Relaxed structures from a DFT study of In on Ru's site at the top of the slip by 1/3[-12-10] on (10-10) in Ru (P63/mmc)

They can include metastable forms and reference structures, such as a clean host or a free molecule. Learned potentials proposed many of the starting structures, and made any amorphous part.

A guest at one site (InRu143), relaxed in r2SCAN with the slip held:
144
Lattice="5.4086 -8.5252 0 5.4086 8.5252 0 0.2704 0 21.2724" pbc="T T T"
Ru 5.408 -5.329 0.713
Ru 2.704 -1.065 0.71
Ru 5.41 -1.065 0.713
Ru 8.113 -1.065 0.712
Ru 2.704 3.196 0.71
Ru 5.41 3.196 0.713
Ru 8.113 3.196 0.712
Ru 5.408 7.46 0.713
Ru 4.056 -3.196 1.488
Ru 6.761 -3.197 1.488
Ru 1.349 1.066 1.488
Ru 4.059 1.066 1.488
Ru 6.762 1.066 1.49
Ru 9.464 1.066 1.492
Ru 4.056 5.328 1.488
Ru 6.761 5.328 1.488
Ru 4.057 -5.328 3.041
Ru 6.761 -5.328 3.042
Ru 1.352 -1.066 3.042
Ru 4.056 -1.067 3.042
Ru 6.761 -1.065 3.042
Ru 9.465 -1.066 3.041
Ru 4.056 3.198 3.042
Ru 6.761 3.197 3.042
Ru 5.412 -7.46 3.838
Ru 2.704 -3.194 3.828
Ru 5.408 -3.197 3.823
Ru 8.113 -3.199 3.828
Ru 2.703 1.066 3.828
Ru 5.407 1.066 3.837
Ru 8.113 1.066 3.828
Ru 5.408 5.329 3.823
Ru 5.407 -5.328 5.392
Ru 2.704 -1.06 5.399
Ru 5.41 -1.066 5.391
Ru 8.114 -1.075 5.399
Ru 2.704 3.191 5.399
Ru 5.41 3.198 5.391
Ru 8.114 3.206 5.399
Ru 5.407 7.459 5.392
Ru 4.075 1.066 6.143
Ru 4.062 -3.208 6.177
Ru 6.757 -3.187 6.174
Ru 1.335 1.066 6.157
Ru 6.758 1.066 6.194
Ru 9.463 1.066 6.189
Ru 4.062 5.34 6.177
Ru 6.757 5.318 6.174
Ru 4.059 -5.321 7.673
Ru 6.755 -5.26 7.65
Ru 1.346 -1.134 7.65
Ru 4.059 -1.134 7.652
Ru 6.761 -1.08 7.667
Ru 9.468 -1.073 7.673
Ru 6.761 3.212 7.667
Ru 4.059 3.265 7.652
Ru 8.111 1.066 8.537
Ru 5.325 -7.46 8.586
Ru 2.702 -3.205 8.572
Ru 5.41 -3.189 8.589
Ru 8.111 -3.189 8.572
In 2.708 1.066 8.615
Ru 5.492 1.066 8.596
Ru 5.41 5.32 8.589
Ru 4.334 -5.35 10.238
Ru 7.012 -5.259 10.232
Ru 1.604 -1.135 10.232
Ru 4.345 -1.094 10.244
Ru 7.025 -1.043 10.23
Ru 9.742 -1.043 10.238
Ru 4.345 3.225 10.244
Ru 7.025 3.174 10.23
Ru 5.7 -7.46 11.131
Ru 2.977 -3.209 11.13
Ru 5.671 -3.197 11.132
Ru 8.385 -3.185 11.13
Ru 5.67 1.066 11.143
Ru 8.381 1.066 11.124
Ru 5.671 5.329 11.132
Ru 2.977 1.066 11.201
Ru 5.676 -5.327 12.61
Ru 2.975 -1.084 12.597
Ru 5.683 -1.066 12.61
Ru 8.382 -1.062 12.597
Ru 2.975 3.215 12.597
Ru 5.683 3.197 12.61
Ru 8.382 3.193 12.597
Ru 5.676 7.459 12.61
Ru 4.323 -3.2 13.402
Ru 7.034 -3.195 13.399
Ru 1.623 1.066 13.406
Ru 4.325 1.066 13.407
Ru 7.033 1.066 13.397
Ru 9.737 1.066 13.389
Ru 4.323 5.331 13.402
Ru 7.034 5.327 13.399
Ru 4.326 -5.331 14.968
Ru 7.032 -5.327 14.971
Ru 1.624 -1.067 14.971
Ru 4.325 -1.067 14.971
Ru 7.032 -1.063 14.97
Ru 9.735 -1.062 14.968
Ru 4.325 3.199 14.971
Ru 7.032 3.194 14.97
Ru 5.679 -3.197 15.749
Ru 5.679 5.328 15.749
Ru 5.679 -7.46 15.752
Ru 2.974 -3.199 15.75
Ru 8.383 -3.195 15.75
Ru 2.974 1.066 15.754
Ru 5.679 1.066 15.752
Ru 8.384 1.066 15.751
Ru 5.677 -5.327 17.303
Ru 2.975 -1.066 17.303
Ru 5.68 -1.067 17.303
Ru 8.384 -1.065 17.304
Ru 2.975 3.197 17.303
Ru 5.68 3.198 17.303
Ru 8.384 3.197 17.304
Ru 5.677 7.458 17.303
Ru 4.326 -3.197 18.083
Ru 7.031 -3.197 18.083
Ru 1.621 1.066 18.082
Ru 4.328 1.066 18.083
Ru 7.031 1.066 18.084
Ru 9.736 1.066 18.085
Ru 4.326 5.328 18.083
Ru 7.031 5.328 18.083
Ru 4.328 -5.328 19.646
Ru 7.031 -5.328 19.646
Ru 1.623 -1.065 19.646
Ru 4.326 -1.065 19.646
Ru 7.031 -1.066 19.646
Ru 9.736 -1.066 19.646
Ru 4.326 3.197 19.646
Ru 7.031 3.197 19.646
Ru 5.681 -7.46 20.421
Ru 2.975 -3.196 20.419
Ru 5.679 -3.197 20.42
Ru 8.383 -3.198 20.419
Ru 2.974 1.066 20.42
Ru 5.677 1.066 20.421
Ru 8.383 1.066 20.418
Ru 5.679 5.328 20.42

A guest at one site (InRu143), relaxed in r2SCAN with the slip held:
144
Lattice="5.4086 -8.5252 0 5.4086 8.5252 0 0.2704 0 21.2724" pbc="T T T"
Ru 5.407 -5.328 0.706
Ru 2.704 -1.066 0.709
Ru 5.409 -1.065 0.709
Ru 8.112 -1.065 0.709
Ru 2.706 3.197 0.707
Ru 5.41 3.197 0.71
Ru 8.111 3.197 0.711
Ru 5.409 7.459 0.709
Ru 4.055 -3.199 1.488
Ru 6.76 -3.198 1.49
Ru 1.352 1.067 1.49
Ru 4.058 1.067 1.487
Ru 6.761 1.067 1.49
Ru 9.463 1.068 1.488
Ru 4.058 5.326 1.487
Ru 6.761 5.326 1.49
Ru 1.353 -1.067 3.041
Ru 4.057 -1.066 3.04
Ru 6.761 -1.064 3.041
Ru 9.465 -1.065 3.04
Ru 6.761 3.197 3.04
Ru 4.068 -5.328 3.053
Ru 6.76 -5.328 3.057
Ru 4.044 3.197 3.052
Ru 5.407 -7.467 3.826
Ru 2.707 -3.201 3.823
Ru 5.407 -3.19 3.826
Ru 8.114 -3.188 3.827
Ru 2.705 1.057 3.827
Ru 5.407 1.069 3.823
Ru 8.115 1.07 3.823
Ru 5.407 5.325 3.823
Ru 2.744 3.197 5.347
Ru 5.369 -5.328 5.356
Ru 2.716 -1.084 5.388
Ru 5.399 -1.052 5.386
Ru 8.125 -1.047 5.388
Ru 5.407 3.197 5.401
Ru 8.11 3.197 5.398
Ru 5.399 7.446 5.386
Ru 4.06 -3.202 6.199
Ru 6.765 -3.132 6.165
Ru 1.357 1.001 6.165
Ru 4.051 1.069 6.187
Ru 6.758 1.065 6.186
Ru 9.469 1.071 6.199
Ru 4.051 5.324 6.187
Ru 6.758 5.328 6.186
Ru 4.01 -5.328 7.697
In 6.742 -5.328 7.748
Ru 1.357 -1.071 7.665
Ru 4.068 -1.065 7.656
Ru 6.765 -1.06 7.665
Ru 9.476 -1.066 7.656
Ru 4.087 3.197 7.685
Ru 6.763 3.197 7.666
Ru 5.369 -7.579 8.61
Ru 2.693 -3.169 8.557
Ru 5.369 -3.077 8.61
Ru 8.163 -3.077 8.602
Ru 2.754 0.945 8.602
Ru 8.102 1.038 8.557
Ru 5.41 1.062 8.563
Ru 5.41 5.332 8.563
Ru 4.347 -5.328 10.236
Ru 1.607 -1.064 10.231
Ru 4.316 -1.051 10.228
Ru 7.015 -1.067 10.231
Ru 9.724 -1.08 10.228
Ru 4.33 3.197 10.241
Ru 7.041 3.197 10.224
Ru 7.052 -5.328 10.345
Ru 5.671 -7.452 11.141
Ru 2.979 -3.202 11.119
Ru 5.671 -3.205 11.141
Ru 8.387 -3.205 11.14
Ru 2.978 1.073 11.14
Ru 5.679 1.074 11.125
Ru 8.387 1.071 11.119
Ru 5.679 5.32 11.125
Ru 5.674 -5.328 12.621
Ru 2.971 -1.067 12.593
Ru 5.677 -1.064 12.597
Ru 8.38 -1.064 12.593
Ru 2.984 3.197 12.609
Ru 5.684 3.197 12.604
Ru 8.385 3.197 12.597
Ru 5.677 7.458 12.597
Ru 4.324 -3.195 13.398
Ru 7.031 -3.191 13.403
Ru 1.623 1.06 13.403
Ru 4.329 1.063 13.398
Ru 7.032 1.065 13.392
Ru 9.732 1.063 13.398
Ru 4.329 5.331 13.398
Ru 7.032 5.329 13.392
Ru 4.325 -5.328 14.973
Ru 7.032 -5.328 14.972
Ru 1.622 -1.067 14.965
Ru 4.326 -1.065 14.965
Ru 7.03 -1.064 14.965
Ru 9.735 -1.066 14.965
Ru 4.329 3.197 14.972
Ru 7.033 3.197 14.964
Ru 5.679 -7.461 15.749
Ru 2.974 -3.197 15.75
Ru 5.679 -3.196 15.749
Ru 5.68 1.066 15.749
Ru 8.383 1.065 15.75
Ru 5.68 5.328 15.749
Ru 8.383 -3.197 15.75
Ru 2.975 1.065 15.75
Ru 5.679 -5.328 17.301
Ru 2.974 -1.066 17.301
Ru 5.679 -1.066 17.301
Ru 8.382 -1.066 17.301
Ru 2.975 3.197 17.301
Ru 5.68 3.197 17.304
Ru 8.382 3.197 17.304
Ru 5.679 7.459 17.301
Ru 4.326 -3.197 18.081
Ru 7.031 -3.196 18.08
Ru 1.622 1.065 18.08
Ru 4.328 1.066 18.081
Ru 7.031 1.065 18.078
Ru 9.734 1.066 18.081
Ru 4.328 5.328 18.081
Ru 7.031 5.329 18.078
Ru 4.33 -5.328 19.647
Ru 7.03 -5.328 19.645
Ru 1.623 -1.066 19.642
Ru 4.327 -1.066 19.644
Ru 7.031 -1.065 19.642
Ru 9.736 -1.066 19.644
Ru 4.324 3.197 19.647
Ru 7.031 3.197 19.642
Ru 5.68 -7.461 20.418
Ru 2.976 -3.197 20.42
Ru 5.68 -3.196 20.418
Ru 8.382 -3.196 20.418
Ru 2.973 1.065 20.418
Ru 5.678 1.066 20.42
Ru 8.385 1.066 20.42
Ru 5.678 5.328 20.42

A guest at one site (InRu143), relaxed in r2SCAN with the slip held:
144
Lattice="5.4086 -8.5252 0 5.4086 8.5252 0 0.2704 0 21.2724" pbc="T T T"
Ru 5.409 -5.327 0.709
Ru 2.704 -1.068 0.709
Ru 5.409 -1.065 0.706
Ru 8.112 -1.065 0.708
Ru 2.704 3.199 0.709
Ru 5.409 3.196 0.706
Ru 8.112 3.196 0.708
Ru 5.409 7.458 0.709
Ru 4.057 -3.197 1.484
Ru 6.76 -3.199 1.492
Ru 1.352 1.066 1.491
Ru 4.056 1.066 1.502
Ru 6.761 1.066 1.487
Ru 9.465 1.066 1.501
Ru 4.057 5.328 1.484
Ru 6.76 5.33 1.492
Ru 4.057 -5.323 3.036
Ru 6.76 -5.33 3.046
Ru 1.352 -1.063 3.046
Ru 4.057 -1.071 3.037
Ru 6.761 -1.065 3.044
Ru 9.465 -1.071 3.036
Ru 4.057 3.202 3.037
Ru 6.761 3.197 3.044
Ru 5.383 -7.46 3.776
Ru 2.707 -3.209 3.816
Ru 5.405 -3.184 3.816
Ru 8.115 -3.185 3.816
Ru 2.73 1.066 3.776
Ru 5.399 1.066 3.836
Ru 8.123 1.066 3.835
Ru 5.405 5.316 3.816
Ru 5.38 -5.263 5.388
Ru 2.734 -1.133 5.39
Ru 5.407 -1.078 5.404
Ru 8.113 -1.078 5.402
Ru 5.407 3.209 5.404
Ru 8.113 3.21 5.402
Ru 2.734 3.265 5.39
Ru 5.38 7.394 5.388
Ru 4.054 -3.199 6.206
Ru 6.759 -3.197 6.188
In 1.356 1.066 6.188
Ru 4.124 1.066 6.21
Ru 6.762 1.066 6.188
Ru 9.399 1.066 6.21
Ru 4.054 5.33 6.206
Ru 6.759 5.328 6.188
Ru 4.069 -5.329 7.674
Ru 6.759 -5.236 7.721
Ru 1.351 -1.157 7.721
Ru 4.042 -1.074 7.674
Ru 6.763 -1.065 7.672
Ru 9.478 -1.065 7.674
Ru 4.042 3.205 7.674
Ru 6.763 3.197 7.672
Ru 5.431 -7.46 8.631
Ru 2.698 -3.242 8.58
Ru 8.106 -3.152 8.58
Ru 5.399 -3.145 8.571
Ru 2.708 1.066 8.629
Ru 5.425 1.066 8.569
Ru 8.104 1.066 8.571
Ru 5.399 5.276 8.571
Ru 4.322 -5.303 10.237
Ru 4.329 -1.069 10.24
Ru 7.032 -1.054 10.232
Ru 9.731 -1.091 10.237
Ru 4.329 3.201 10.24
Ru 7.032 3.185 10.232
Ru 7.033 -5.389 10.251
Ru 1.624 -1.005 10.251
Ru 2.967 -3.192 11.126
Ru 5.691 -3.203 11.122
Ru 8.375 -3.201 11.126
Ru 2.997 1.066 11.138
Ru 5.672 1.066 11.129
Ru 8.39 1.066 11.124
Ru 5.691 5.334 11.122
Ru 5.65 -7.46 11.152
Ru 5.675 -5.328 12.602
Ru 2.979 -1.066 12.603
Ru 5.678 -1.067 12.599
Ru 8.383 -1.067 12.601
Ru 2.979 3.197 12.603
Ru 5.678 3.198 12.599
Ru 8.383 3.199 12.601
Ru 5.675 7.459 12.602
Ru 4.328 -3.198 13.392
Ru 7.032 -3.196 13.395
Ru 1.62 1.066 13.391
Ru 4.332 1.066 13.408
Ru 7.03 1.066 13.39
Ru 9.728 1.066 13.407
Ru 4.328 5.329 13.392
Ru 7.032 5.328 13.395
Ru 4.326 -5.327 14.967
Ru 7.031 -5.328 14.965
Ru 1.623 -1.066 14.965
Ru 4.328 -1.067 14.966
Ru 7.031 -1.067 14.966
Ru 9.734 -1.067 14.967
Ru 4.328 3.198 14.966
Ru 7.031 3.198 14.966
Ru 5.678 -7.46 15.747
Ru 2.975 -3.197 15.747
Ru 5.679 -3.197 15.748
Ru 8.384 -3.197 15.747
Ru 2.975 1.066 15.748
Ru 5.679 1.066 15.749
Ru 8.382 1.066 15.749
Ru 5.679 5.328 15.748
Ru 5.678 -5.328 17.3
Ru 2.975 -1.066 17.299
Ru 5.679 -1.066 17.3
Ru 8.383 -1.066 17.299
Ru 2.975 3.197 17.299
Ru 5.679 3.197 17.3
Ru 8.383 3.197 17.299
Ru 5.678 7.46 17.3
Ru 4.327 -3.197 18.08
Ru 7.031 -3.199 18.077
Ru 1.622 1.066 18.079
Ru 4.326 1.066 18.08
Ru 7.031 1.066 18.079
Ru 9.736 1.066 18.08
Ru 4.327 5.328 18.08
Ru 7.031 5.33 18.077
Ru 4.327 -5.33 19.644
Ru 7.031 -5.329 19.642
Ru 1.623 -1.065 19.642
Ru 4.327 -1.064 19.644
Ru 7.031 -1.067 19.643
Ru 9.736 -1.064 19.644
Ru 4.327 3.196 19.644
Ru 7.031 3.198 19.643
Ru 5.679 -7.46 20.414
Ru 2.975 -3.197 20.415
Ru 5.678 -3.197 20.415
Ru 8.384 -3.197 20.415
Ru 2.975 1.066 20.415
Ru 5.681 1.066 20.415
Ru 8.381 1.066 20.416
Ru 5.678 5.329 20.415

A guest at one site (InRu143), relaxed in r2SCAN with the slip held:
144
Lattice="5.4086 -8.5252 0 5.4086 8.5252 0 0.2704 0 21.2724" pbc="T T T"
Ru 5.346 -5.328 0.709
Ru 2.704 -1.061 0.716
Ru 5.409 -1.066 0.704
Ru 8.113 -1.07 0.716
In 2.704 3.197 0.708
Ru 5.471 3.197 0.708
Ru 8.113 3.197 0.725
Ru 5.409 7.459 0.704
Ru 4.054 -3.19 1.498
Ru 6.735 -3.129 1.519
Ru 1.326 0.998 1.519
Ru 4.082 0.998 1.518
Ru 6.763 1.059 1.499
Ru 9.462 1.058 1.498
Ru 6.763 5.335 1.499
Ru 4.082 5.396 1.518
Ru 4.06 -5.328 3.054
Ru 6.736 -5.328 3.109
Ru 1.352 -1.082 3.067
Ru 4.057 -1.081 3.067
Ru 6.76 -1.05 3.067
Ru 9.465 -1.05 3.067
Ru 4.081 3.197 3.108
Ru 6.757 3.197 3.054
Ru 5.408 -7.466 3.847
Ru 2.704 -3.194 3.841
Ru 5.408 -3.191 3.847
Ru 8.113 -3.197 3.834
Ru 2.704 1.066 3.834
Ru 5.409 1.06 3.847
Ru 8.113 1.063 3.841
Ru 5.409 5.334 3.847
Ru 5.411 -5.328 5.401
Ru 2.704 -1.063 5.409
Ru 5.408 -1.066 5.417
Ru 8.113 -1.068 5.409
Ru 2.705 3.197 5.412
Ru 5.407 3.197 5.401
Ru 8.112 3.197 5.413
Ru 5.408 7.46 5.417
Ru 4.056 -3.196 6.212
Ru 6.76 -3.197 6.209
Ru 1.351 1.066 6.209
Ru 4.058 1.066 6.209
Ru 6.761 1.065 6.212
Ru 9.464 1.065 6.212
Ru 4.058 5.328 6.209
Ru 6.761 5.329 6.212
Ru 4.055 -5.328 7.68
Ru 6.76 -5.328 7.681
Ru 1.353 -1.064 7.682
Ru 4.055 -1.064 7.682
Ru 6.762 -1.067 7.682
Ru 9.464 -1.067 7.682
Ru 4.057 3.197 7.681
Ru 6.763 3.197 7.68
Ru 5.407 -7.457 8.566
Ru 2.705 -3.196 8.568
Ru 5.407 -3.199 8.566
Ru 8.113 -3.199 8.569
Ru 2.704 1.068 8.569
Ru 5.41 1.069 8.567
Ru 8.113 1.065 8.568
Ru 5.41 5.325 8.567
Ru 4.328 -5.328 10.234
Ru 7.029 -5.328 10.233
Ru 1.622 -1.065 10.235
Ru 4.328 -1.066 10.234
Ru 7.031 -1.067 10.235
Ru 9.736 -1.066 10.234
Ru 4.328 3.197 10.232
Ru 7.029 3.197 10.235
Ru 5.678 -7.46 11.12
Ru 2.975 -3.197 11.118
Ru 5.678 -3.197 11.12
Ru 8.384 -3.198 11.12
Ru 2.975 1.066 11.12
Ru 5.679 1.066 11.121
Ru 8.383 1.066 11.118
Ru 5.679 5.328 11.121
Ru 5.68 -5.328 12.593
Ru 2.975 -1.065 12.591
Ru 5.679 -1.066 12.593
Ru 8.384 -1.066 12.591
Ru 2.975 3.197 12.592
Ru 5.677 3.197 12.594
Ru 8.383 3.197 12.591
Ru 5.679 7.46 12.593
Ru 4.327 -3.197 13.387
Ru 7.032 -3.196 13.386
Ru 1.623 1.065 13.386
Ru 4.326 1.065 13.386
Ru 7.03 1.065 13.387
Ru 9.736 1.065 13.387
Ru 4.326 5.329 13.386
Ru 7.03 5.329 13.387
Ru 4.325 -5.328 14.957
Ru 7.031 -5.328 14.954
Ru 1.623 -1.067 14.958
Ru 4.326 -1.067 14.958
Ru 7.032 -1.065 14.958
Ru 9.735 -1.064 14.958
Ru 4.327 3.197 14.954
Ru 7.033 3.197 14.956
Ru 5.677 -7.457 15.738
Ru 2.975 -3.2 15.74
Ru 5.677 -3.199 15.738
Ru 8.383 -3.197 15.739
Ru 2.975 1.066 15.739
Ru 5.681 1.068 15.738
Ru 8.383 1.068 15.74
Ru 5.681 5.326 15.738
Ru 5.687 -5.328 17.302
Ru 2.975 -1.069 17.29
Ru 5.679 -1.066 17.289
Ru 8.383 -1.062 17.29
Ru 2.975 3.197 17.298
Ru 5.671 3.197 17.303
Ru 8.383 3.197 17.285
Ru 5.679 7.459 17.289
Ru 4.328 -3.2 18.072
Ru 7.029 -3.188 18.071
Ru 1.62 1.057 18.071
Ru 4.329 1.057 18.071
Ru 7.03 1.069 18.073
Ru 9.737 1.069 18.072
Ru 4.329 5.337 18.071
Ru 7.03 5.325 18.073
Ru 4.33 -5.328 19.643
Ru 6.994 -5.328 19.59
Ru 1.612 -1.085 19.635
Ru 4.338 -1.085 19.635
Ru 7.02 -1.046 19.635
Ru 9.746 -1.047 19.635
Ru 4.364 3.197 19.589
Ru 7.028 3.197 19.642
Ru 5.683 -7.464 20.422
Ru 2.975 -3.196 20.418
Ru 5.683 -3.192 20.422
Ru 8.383 -3.124 20.386
Ru 2.975 0.993 20.386
Ru 5.674 1.061 20.422
Ru 8.383 1.064 20.418
Ru 5.674 5.333 20.422

A guest at one site (InRu143), relaxed in r2SCAN with the slip held:
144
Lattice="5.4086 -8.5252 0 5.4086 8.5252 0 0.2704 0 21.2724" pbc="T T T"
Ru 2.706 -1.079 0.732
Ru 5.407 -1.052 0.732
Ru 8.115 -1.052 0.732
Ru 5.402 3.197 0.717
Ru 8.119 3.197 0.717
Ru 5.407 7.446 0.732
Ru 5.382 -5.328 0.776
Ru 2.73 3.197 0.775
Ru 4.056 -3.192 1.51
Ru 6.761 -3.197 1.496
Ru 1.352 1.066 1.496
Ru 4.057 1.06 1.51
Ru 6.76 1.064 1.504
Ru 9.465 1.06 1.51
Ru 4.057 5.334 1.51
Ru 6.76 5.33 1.504
Ru 4.058 -5.328 3.046
Ru 4.055 3.197 3.045
Ru 6.761 -5.328 3.057
Ru 1.352 -1.062 3.054
Ru 4.057 -1.066 3.062
Ru 6.761 -1.069 3.054
Ru 9.465 -1.065 3.062
Ru 6.761 3.197 3.062
Ru 5.409 -7.461 3.84
Ru 2.703 -3.198 3.842
Ru 5.409 -3.195 3.84
Ru 8.113 -3.195 3.84
Ru 2.704 1.064 3.84
Ru 5.409 1.066 3.841
Ru 8.112 1.066 3.842
Ru 5.409 5.328 3.841
Ru 5.406 -5.328 5.415
Ru 2.704 -1.065 5.413
Ru 5.408 -1.066 5.413
Ru 8.113 -1.066 5.413
Ru 2.706 3.197 5.414
Ru 5.412 3.197 5.412
Ru 8.11 3.197 5.414
Ru 5.408 7.46 5.413
Ru 4.057 -3.197 6.205
Ru 6.761 -3.197 6.205
Ru 1.352 1.066 6.205
Ru 4.056 1.066 6.204
Ru 6.761 1.065 6.204
Ru 9.465 1.066 6.205
Ru 4.056 5.328 6.204
Ru 6.761 5.329 6.204
Ru 4.056 -5.328 7.678
Ru 6.761 -5.328 7.676
Ru 1.353 -1.064 7.679
Ru 4.057 -1.065 7.678
Ru 6.761 -1.067 7.679
Ru 9.465 -1.066 7.678
Ru 4.057 3.197 7.677
Ru 6.76 3.197 7.679
Ru 5.41 -7.459 8.564
Ru 2.705 -3.197 8.564
Ru 5.41 -3.197 8.564
Ru 8.112 -3.198 8.565
Ru 2.703 1.067 8.565
Ru 5.408 1.066 8.565
Ru 8.114 1.066 8.564
Ru 5.408 5.328 8.565
Ru 4.328 -5.328 10.232
Ru 7.032 -5.328 10.231
Ru 1.622 -1.065 10.229
Ru 4.326 -1.066 10.23
Ru 7.031 -1.066 10.229
Ru 9.735 -1.065 10.23
Ru 4.326 3.197 10.232
Ru 7.032 3.197 10.228
Ru 5.679 -7.461 11.116
Ru 2.974 -3.196 11.117
Ru 5.679 -3.196 11.116
Ru 8.383 -3.196 11.117
Ru 2.975 1.064 11.117
Ru 5.679 1.064 11.116
Ru 8.383 1.065 11.117
Ru 5.679 5.329 11.116
Ru 5.679 -5.328 12.585
Ru 2.974 -1.066 12.589
Ru 5.68 -1.065 12.59
Ru 8.383 -1.065 12.589
Ru 2.974 3.197 12.584
Ru 5.684 3.197 12.587
Ru 8.378 3.197 12.589
Ru 5.68 7.459 12.59
Ru 4.325 -3.199 13.382
Ru 7.031 -3.197 13.384
Ru 1.622 1.066 13.384
Ru 4.329 1.068 13.382
Ru 7.031 1.067 13.385
Ru 9.733 1.068 13.382
Ru 4.329 5.326 13.382
Ru 7.031 5.327 13.385
Ru 7.031 3.197 14.947
Ru 4.337 -5.328 14.964
Ru 7.031 -5.328 14.962
Ru 1.623 -1.07 14.953
Ru 4.327 -1.065 14.951
Ru 7.031 -1.061 14.953
Ru 9.735 -1.066 14.951
Ru 4.317 3.197 14.964
Ru 5.677 -7.47 15.736
Ru 2.976 -3.2 15.737
Ru 5.677 -3.187 15.736
Ru 8.385 -3.187 15.736
Ru 2.977 1.056 15.736
Ru 5.678 1.069 15.737
Ru 8.384 1.069 15.737
Ru 5.678 5.325 15.737
Ru 5.645 -5.328 17.243
Ru 3.009 3.197 17.243
Ru 2.986 -1.086 17.287
Ru 5.667 -1.046 17.287
Ru 8.395 -1.046 17.287
Ru 5.675 3.197 17.295
Ru 8.387 3.197 17.295
Ru 5.667 7.439 17.287
Ru 7.031 -3.122 18.044
Ru 1.623 0.991 18.044
Ru 4.331 -3.192 18.081
Ru 4.322 1.061 18.081
Ru 7.031 1.064 18.078
Ru 9.74 1.061 18.081
Ru 4.322 5.333 18.081
Ru 7.031 5.33 18.078
Ru 4.262 -5.328 19.64
In 7.031 -5.328 19.639
Ru 1.623 -1.061 19.647
Ru 4.327 -1.066 19.635
Ru 7.031 -1.071 19.647
Ru 9.735 -1.066 19.635
Ru 4.392 3.197 19.639
Ru 7.031 3.197 19.656
Ru 5.652 -7.526 20.444
Ru 2.972 -3.188 20.423
Ru 5.652 -3.131 20.444
Ru 8.41 -3.13 20.444
Ru 3.001 0.999 20.444
Ru 5.682 1.057 20.423
Ru 8.38 1.056 20.423
Ru 5.682 5.337 20.423
